Relaxed structures from a DFT study of the gas-phase oxygen transfer MoCl4 + N2O → MoOCl4 + N2

They can include metastable forms and fragments. Learned potentials proposed many of the starting structures.

A free molecule (4 Cl, 1 Mo and 1 O atoms, singlet), relaxed in ωB97X-D3(BJ):
6
pbc="F F F"
Mo -0.094 -0.031 0.031
Cl 0.473 1.601 1.503
Cl 1.354 -1.363 1.164
Cl 0.355 -1.324 -1.78
Cl -0.524 1.641 -1.442
O -1.565 -0.524 0.524

The products' complex (4 Cl, 1 Mo, 2 N and 1 O atoms, triplet), relaxed in ωB97X-D3(BJ):
8
pbc="F F F"
Mo 0.546 0.453 0.652
Cl 2.806 -0.298 0.98
Cl 0.846 2.053 2.231
Cl -0.683 1.809 -0.69
Cl 1.643 -0.474 -1.275
N -2.887 -1.439 -1.609
N -1.797 -1.453 -1.568
O -0.474 -0.651 1.279

The reactants' complex (4 Cl, 1 Mo, 2 N and 1 O atoms, triplet), relaxed in ωB97X-D3(BJ):
8
pbc="F F F"
Mo 0.966 0.315 0.376
Cl -0.36 2.092 0.063
Cl 2.958 1.329 0.405
Cl 0.981 -0.656 2.384
Cl 1.221 -0.978 -1.435
N -2.552 -0.57 -1.536
N -1.935 -0.695 -0.623
O -1.278 -0.836 0.365
